Relaxed point defects in PtN2 (Pa-3)

Each is one defect in a periodic cell, named by the atoms that it adds and removes. Nearby atoms may have rearranged, and its site needn't be the most stable one. Unless it was free, the lattice is the bulk crystal's, which may come from another functional.

One interstitial Mg atom (MgN64Pt32, net moment 1 μB), relaxed in r2SCAN with the lattice free:
97
Lattice="9.7236 0.0197 0.0131 0.0197 9.7065 0.0191 0.0131 0.0191 9.7082" pbc="T T T"
N 4.504 2.048 0.407
N 9.258 2.076 0.384
N 2.878 4.496 0.422
N 7.714 4.45 0.418
N 9.309 6.841 0.429
N 4.465 6.88 0.424
N 2.91 9.273 0.414
N 7.604 9.274 0.422
Mg 1.091 1.07 1.049
N 6.898 2.036 2.019
N 0.423 4.472 2.046
N 5.294 4.466 2.025
N 2.036 6.879 2.033
N 6.893 6.882 2.03
N 5.308 9.306 2.037
N 2.152 2.126 2.129
N 0.396 9.231 2.067
Pt 4.905 2.456 2.444
Pt 7.3 4.877 2.44
Pt 4.888 7.286 2.443
Pt 7.306 9.718 2.447
Pt 9.689 2.535 2.52
Pt 2.461 4.885 2.453
Pt 9.733 7.285 2.458
Pt 2.545 9.665 2.539
N 7.716 7.702 2.848
N 4.508 0.424 2.859
N 9.286 0.416 2.867
N 2.927 2.909 2.911
N 7.677 2.869 2.856
N 4.479 5.281 2.851
N 9.321 5.302 2.869
N 2.875 7.656 2.869
N 6.901 0.426 4.447
N 0.434 7.682 4.449
N 2.057 0.408 4.475
N 0.433 2.855 4.49
N 5.302 2.852 4.459
N 2.041 5.27 4.465
N 6.9 5.28 4.457
N 5.299 7.697 4.46
Pt 2.469 2.443 4.885
Pt 7.309 2.443 4.868
Pt 0.017 4.861 4.872
Pt 4.888 4.868 4.867
Pt 2.459 7.274 4.876
Pt 7.314 7.291 4.864
Pt 0.036 9.698 4.858
Pt 4.91 9.712 4.883
N 4.485 2.027 5.272
N 9.333 2.033 5.285
N 2.869 4.458 5.281
N 7.723 4.46 5.275
N 4.479 6.877 5.28
N 9.331 6.89 5.276
N 2.888 9.29 5.302
N 7.739 9.305 5.272
N 0.453 9.276 6.843
N 2.053 2.021 6.879
N 6.908 2.031 6.871
N 0.437 4.441 6.88
N 5.302 4.46 6.876
N 2.047 6.872 6.882
N 6.9 6.877 6.875
N 5.304 9.302 6.89
Pt 0.024 2.424 7.276
Pt 4.899 2.444 7.273
Pt 2.46 4.869 7.285
Pt 7.316 4.866 7.287
Pt 4.886 7.29 7.291
Pt 9.744 7.27 7.283
Pt 2.488 9.706 7.286
Pt 7.315 9.713 7.272
N 9.304 0.401 7.606
N 4.472 0.423 7.683
N 2.89 2.861 7.652
N 7.728 2.85 7.691
N 4.479 5.279 7.697
N 9.333 5.27 7.708
N 2.868 7.694 7.702
N 7.717 7.692 7.693
N 2.133 0.412 9.233
N 6.854 0.436 9.284
N 0.426 2.874 9.266
N 5.325 2.877 9.291
N 2.048 5.293 9.307
N 6.914 5.281 9.3
N 0.417 7.609 9.269
N 5.29 7.714 9.306
Pt 9.569 9.552 9.556
Pt 2.569 2.53 9.662
Pt 7.306 2.466 9.704
Pt 0.022 4.857 9.714
Pt 4.9 4.893 9.712
Pt 2.458 7.295 9.716
Pt 7.288 7.29 9.715
Pt 4.898 9.733 9.72
